Relaxed structures from a DFT study of the reaction P (adatom) + As (top layer) → P (top layer) + As (adatom) (incorporation of an adatom) on clean AlAs(110)

They can include metastable forms and reference structures, such as a clean host or a free molecule. Learned potentials proposed many of the starting structures, and made any amorphous part.

A slab (Al30As30H12P, net moment 1 μB), relaxed in r2SCAN+rVV10 with the first 24 atoms held:
73
Lattice="12.0183 0 0 0 11.331 0 0 0 22.5" pbc="T T F"
H 0 0.912 6
H 4.006 0.912 6
H 8.012 0.912 6
H 2.003 3.366 6.041
H 6.009 3.366 6.041
H 10.015 3.366 6.041
H 0 6.578 6
H 4.006 6.578 6
H 8.012 6.578 6
H 2.003 9.031 6.041
H 6.009 9.031 6.041
H 10.015 9.031 6.041
Al 0 0 7.29
Al 4.006 0 7.29
Al 8.012 0 7.29
As 2.003 4.249 7.29
As 6.009 4.249 7.29
As 10.015 4.249 7.29
Al 0 5.665 7.29
Al 4.006 5.665 7.29
Al 8.012 5.665 7.29
As 2.003 9.915 7.29
As 6.009 9.915 7.29
As 10.015 9.915 7.29
Al 2.003 8.411 9.245
As 8.012 1.339 9.326
As 4.013 1.355 9.307
As 12.012 1.355 9.307
Al 2.003 2.761 9.264
Al 6.017 2.765 9.268
Al 10.008 2.765 9.268
As 4.012 7.01 9.319
As 8.012 7.006 9.326
As 12.012 7.01 9.319
Al 6.014 8.428 9.276
Al 10.01 8.428 9.276
As 2.003 9.871 11.226
As 2.003 4.156 11.294
As 6.016 4.151 11.31
As 10.009 4.151 11.31
Al 4.013 5.578 11.29
Al 8.012 5.6 11.319
Al 12.012 5.579 11.29
As 6.013 9.812 11.318
As 10.011 9.812 11.319
Al 8.012 11.248 11.31
Al 4.033 11.26 11.275
Al 11.991 11.26 11.275
Al 2.004 8.441 13.197
As 0.007 1.321 13.277
As 3.999 1.321 13.276
As 8.012 1.348 13.321
As 0.002 7.028 13.299
As 4.005 7.028 13.298
As 8.012 7.052 13.33
Al 2.003 2.758 13.357
Al 5.995 2.758 13.38
Al 10.029 2.758 13.38
Al 5.997 8.481 13.432
Al 10.027 8.482 13.432
Al 0.039 5.142 14.815
Al 3.967 5.142 14.815
Al 8.012 5.172 14.848
Al 8.011 10.861 14.925
Al 0.017 10.969 15.05
Al 3.988 10.969 15.05
P 2.003 4.021 15.36
As 5.987 4.006 15.504
As 10.037 4.007 15.504
As 2.001 9.442 15.471
As 5.994 9.697 15.581
As 10.028 9.697 15.581
As 2.004 0.428 16.41

A slab (Al30As30H12P, net moment 1 μB), relaxed in r2SCAN+rVV10 with the first 24 atoms held:
73
Lattice="12.0183 0 0 0 11.331 0 0 0 22.5" pbc="T T F"
H 0 0.912 6
H 4.006 0.912 6
H 8.012 0.912 6
H 2.003 3.366 6.041
H 6.009 3.366 6.041
H 10.015 3.366 6.041
H 0 6.578 6
H 4.006 6.578 6
H 8.012 6.578 6
H 2.003 9.031 6.041
H 6.009 9.031 6.041
H 10.015 9.031 6.041
Al 0 0 7.29
Al 4.006 0 7.29
Al 8.012 0 7.29
As 2.003 4.249 7.29
As 6.009 4.249 7.29
As 10.015 4.249 7.29
Al 0 5.665 7.29
Al 4.006 5.665 7.29
Al 8.012 5.665 7.29
As 2.003 9.915 7.29
As 6.009 9.915 7.29
As 10.015 9.915 7.29
Al 2.003 8.417 9.244
As 8.012 1.347 9.319
As 4.014 1.356 9.315
As 12.01 1.356 9.315
Al 2.003 2.755 9.264
Al 6.017 2.763 9.272
Al 10.008 2.763 9.271
As 4.012 7.01 9.31
As 8.012 6.997 9.334
As 12.012 7.01 9.31
Al 6.017 8.431 9.274
Al 10.008 8.431 9.274
As 2.003 9.895 11.218
As 2.003 4.128 11.299
As 6.012 4.108 11.331
As 10.013 4.108 11.331
Al 4.024 5.537 11.251
Al 8.012 5.55 11.307
Al 12.001 5.537 11.251
As 6.025 9.858 11.301
As 9.999 9.857 11.301
Al 4.025 11.287 11.304
Al 8.012 11.316 11.337
Al 11.999 11.287 11.304
Al 2.003 8.366 13.119
As 4.026 7.01 13.174
As 11.998 7.01 13.174
As 8.012 7.008 13.287
Al 6.014 8.423 13.324
Al 10.01 8.423 13.323
As 0.019 1.328 13.378
As 3.987 1.328 13.378
As 8.013 1.419 13.387
Al 2.003 2.82 13.42
Al 5.97 2.845 13.502
Al 10.054 2.845 13.502
Al 8.012 5.225 14.936
Al 4.108 10.737 14.855
Al 11.917 10.737 14.855
Al 8.013 10.831 14.854
Al 0.159 5.495 15.082
Al 3.848 5.495 15.081
As 2.003 9.519 15.348
P 2.003 4.073 15.393
As 6.062 9.565 15.529
As 9.963 9.564 15.53
As 5.918 4.184 15.569
As 10.106 4.185 15.569
As 2.003 7.08 16.223

A slab (Al30As30H12P, net moment 1 μB), relaxed in r2SCAN+rVV10 with the first 24 atoms held:
73
Lattice="12.0183 0 0 0 11.331 0 0 0 22.5" pbc="T T F"
H 0 0.912 6
H 4.006 0.912 6
H 8.012 0.912 6
H 2.003 3.366 6.041
H 6.009 3.366 6.041
H 10.015 3.366 6.041
H 0 6.578 6
H 4.006 6.578 6
H 8.012 6.578 6
H 2.003 9.031 6.041
H 6.009 9.031 6.041
H 10.015 9.031 6.041
Al 0 0 7.29
Al 4.006 0 7.29
Al 8.012 0 7.29
As 2.003 4.249 7.29
As 6.009 4.249 7.29
As 10.015 4.249 7.29
Al 0 5.665 7.29
Al 4.006 5.665 7.29
Al 8.012 5.665 7.29
As 2.003 9.915 7.29
As 6.009 9.915 7.29
As 10.015 9.915 7.29
Al 2.003 2.75 9.242
As 4.013 1.344 9.31
As 8.012 1.327 9.336
As 12.011 1.344 9.31
Al 6.019 2.765 9.274
Al 10.006 2.764 9.274
As 4.015 7.023 9.314
As 8.012 7.013 9.32
As 12.01 7.023 9.314
Al 2.003 8.421 9.264
Al 6.017 8.43 9.273
Al 10.007 8.43 9.273
As 2.003 4.235 11.209
Al 4.025 11.197 11.248
Al 11.999 11.197 11.248
As 6.027 4.196 11.296
As 9.997 4.196 11.296
Al 4.028 5.624 11.303
Al 11.997 5.624 11.303
Al 8.012 5.657 11.342
As 2.003 9.793 11.302
As 6.011 9.767 11.339
As 10.013 9.768 11.339
Al 8.012 11.211 11.311
Al 2.003 2.706 13.107
As 4.026 1.351 13.161
As 11.998 1.351 13.161
As 8.012 1.348 13.282
Al 6.015 2.761 13.317
Al 10.01 2.761 13.317
As 0.022 6.979 13.388
As 3.984 6.978 13.389
As 8.012 7.084 13.401
Al 2.003 8.472 13.415
Al 5.965 8.509 13.518
Al 10.059 8.509 13.518
Al 4.055 5.028 14.84
Al 11.969 5.029 14.84
Al 8.012 5.158 14.864
Al 8.012 10.899 14.934
Al 0.14 11.21 15.097
Al 3.866 11.21 15.097
P 2.003 3.836 15.238
As 6.041 3.895 15.524
As 9.984 3.896 15.524
As 2.003 9.696 15.523
As 5.921 9.872 15.573
As 10.103 9.872 15.573
As 2.003 1.554 16.194

A slab (Al30As30H12P, net moment 1 μB), relaxed in r2SCAN+rVV10 with the first 24 atoms held:
73
Lattice="12.0183 0 0 0 11.331 0 0 0 22.5" pbc="T T F"
H 0 0.912 6
H 4.006 0.912 6
H 8.012 0.912 6
H 2.003 3.366 6.041
H 6.009 3.366 6.041
H 10.015 3.366 6.041
H 0 6.578 6
H 4.006 6.578 6
H 8.012 6.578 6
H 2.003 9.031 6.041
H 6.009 9.031 6.041
H 10.015 9.031 6.041
Al 0 0 7.29
Al 4.006 0 7.29
Al 8.012 0 7.29
As 2.003 4.249 7.29
As 6.009 4.249 7.29
As 10.015 4.249 7.29
Al 0 5.665 7.29
Al 4.006 5.665 7.29
Al 8.012 5.665 7.29
As 2.003 9.915 7.29
As 6.009 9.915 7.29
As 10.015 9.915 7.29
Al 6.01 2.745 9.245
As -0.001 1.339 9.325
As 4.001 1.343 9.319
As 8.018 1.342 9.32
Al 1.998 2.761 9.273
Al 10.02 2.762 9.275
As 0 7.006 9.325
As 4.001 7.022 9.306
As 8.018 7.021 9.309
Al 1.996 8.431 9.268
Al 6.009 8.429 9.268
Al 10.023 8.432 9.27
As 6.009 4.204 11.226
As 1.998 4.146 11.31
As 10.021 4.148 11.314
Al 0.002 5.584 11.308
Al 3.976 5.593 11.271
Al 8.04 5.592 11.276
As 1.994 9.817 11.309
As 6.007 9.824 11.302
As 10.025 9.815 11.315
Al 3.995 11.245 11.292
Al 8.022 11.241 11.293
Al 0.001 11.27 11.321
Al 6.008 2.77 13.196
As 0.005 1.397 13.331
As 4 1.366 13.296
As 8.016 1.365 13.295
As 0.003 7.01 13.323
As 4.007 6.982 13.273
As 8.006 6.981 13.279
Al 2.017 2.833 13.434
Al 10.006 2.821 13.428
Al 2.015 8.426 13.378
Al 6.008 8.413 13.356
Al 10.003 8.42 13.387
Al 0 10.844 14.844
Al 4.007 10.83 14.837
Al 8.01 10.83 14.837
Al 0.032 5.175 14.907
Al 3.99 5.276 15.024
Al 7.982 5.3 15.057
P 2.017 4.078 15.446
As 5.987 3.768 15.467
As 2.006 9.669 15.506
As 6.008 9.651 15.495
As 10.013 9.672 15.509
As 10.013 4.036 15.577
As 5.974 6.09 16.402

A slab (Al30As30H12P, net moment 1 μB), relaxed in r2SCAN+rVV10 with the first 24 atoms held:
73
Lattice="12.0183 0 0 0 11.331 0 0 0 22.5" pbc="T T F"
H 0 0.912 6
H 4.006 0.912 6
H 8.012 0.912 6
H 2.003 3.366 6.041
H 6.009 3.366 6.041
H 10.015 3.366 6.041
H 0 6.578 6
H 4.006 6.578 6
H 8.012 6.578 6
H 2.003 9.031 6.041
H 6.009 9.031 6.041
H 10.015 9.031 6.041
Al 0 0 7.29
Al 4.006 0 7.29
Al 8.012 0 7.29
As 2.003 4.249 7.29
As 6.009 4.249 7.29
As 10.015 4.249 7.29
Al 0 5.665 7.29
Al 4.006 5.665 7.29
Al 8.012 5.665 7.29
As 2.003 9.915 7.29
As 6.009 9.915 7.29
As 10.015 9.915 7.29
Al 2.003 2.747 9.248
As 4.011 1.344 9.319
As 8.012 1.341 9.323
As 12.013 1.344 9.319
Al 6.014 2.762 9.274
Al 10.011 2.762 9.274
As 4.011 7.02 9.308
As 8.012 7.007 9.325
As 12.014 7.02 9.307
Al 2.003 8.428 9.267
Al 6.015 8.43 9.269
Al 10.009 8.43 9.269
As 2.003 4.199 11.235
As 6.013 4.149 11.312
As 10.011 4.149 11.312
Al 4.031 5.594 11.277
Al 8.012 5.584 11.308
Al 11.993 5.594 11.276
As 2.003 9.824 11.3
As 6.016 9.816 11.311
As 10.009 9.816 11.311
Al 4.013 11.245 11.292
Al 12.011 11.245 11.292
Al 8.012 11.264 11.314
Al 2.002 2.769 13.214
As 4.008 1.364 13.298
As 8.012 1.387 13.32
As 12.015 1.363 13.297
As 0.004 6.992 13.274
As 4.002 6.992 13.275
As 8.013 7.009 13.322
Al 6 2.816 13.421
Al 10.025 2.816 13.42
Al 2.003 8.421 13.359
Al 5.999 8.426 13.383
Al 10.026 8.426 13.383
Al 0.004 10.83 14.841
Al 4.001 10.83 14.841
Al 8.012 10.842 14.843
Al 8.014 5.188 14.925
Al 0.033 5.292 15.021
Al 3.975 5.291 15.021
P 2.006 3.882 15.321
As 2.003 9.65 15.502
As 6.007 9.672 15.508
As 10.018 9.671 15.508
As 5.986 4.024 15.571
As 10.042 4.023 15.57
As 2.002 5.944 16.464

A slab (Al30As30H12P, net moment 1 μB), relaxed in r2SCAN+rVV10 with the first 24 atoms held:
73
Lattice="12.0183 0 0 0 11.331 0 0 0 22.5" pbc="T T F"
H 0 0.912 6
H 4.006 0.912 6
H 8.012 0.912 6
H 2.003 3.366 6.041
H 6.009 3.366 6.041
H 10.015 3.366 6.041
H 0 6.578 6
H 4.006 6.578 6
H 8.012 6.578 6
H 2.003 9.031 6.041
H 6.009 9.031 6.041
H 10.015 9.031 6.041
Al 0 0 7.29
Al 4.006 0 7.29
Al 8.012 0 7.29
As 2.003 4.249 7.29
As 6.009 4.249 7.29
As 10.015 4.249 7.29
Al 0 5.665 7.29
Al 4.006 5.665 7.29
Al 8.012 5.665 7.29
As 2.003 9.915 7.29
As 6.009 9.915 7.29
As 10.015 9.915 7.29
Al 6.009 8.413 9.248
As -0.001 1.34 9.325
As 4.001 1.355 9.308
As 8.018 1.354 9.309
Al 1.996 2.764 9.266
Al 6.009 2.762 9.267
Al 10.022 2.765 9.268
As 0 7.007 9.324
As 4.001 7.01 9.319
As 8.018 7.01 9.32
Al 1.998 8.428 9.274
Al 10.02 8.429 9.276
As 6.008 9.868 11.234
As 1.995 4.148 11.304
As 6.008 4.159 11.299
As 10.024 4.151 11.309
Al 0.002 5.602 11.317
Al 3.995 5.579 11.29
Al 8.022 5.577 11.292
As 1.998 9.816 11.313
As 10.022 9.813 11.318
Al 0.001 11.252 11.309
Al 3.977 11.261 11.277
Al 8.04 11.256 11.277
Al 6.009 8.435 13.206
As 0.003 1.348 13.322
As 4.006 1.322 13.278
As 8.008 1.321 13.275
As 3.999 7.029 13.297
As 8.016 7.026 13.298
As 0.004 7.055 13.328
Al 6.007 2.749 13.352
Al 2.014 2.768 13.384
Al 10.005 2.758 13.379
Al 2.013 8.49 13.425
Al 10.005 8.483 13.432
Al 3.974 5.143 14.813
Al 0.035 5.156 14.819
Al 8.011 5.16 14.841
Al 0.001 10.861 14.926
Al 4.024 10.97 15.052
Al 7.993 10.972 15.052
P 2.006 4.045 15.369
As 5.992 3.987 15.491
As 10.031 4.006 15.503
As 6.009 9.444 15.472
As 2.017 9.697 15.58
As 10 9.699 15.581
As 6.011 0.429 16.417
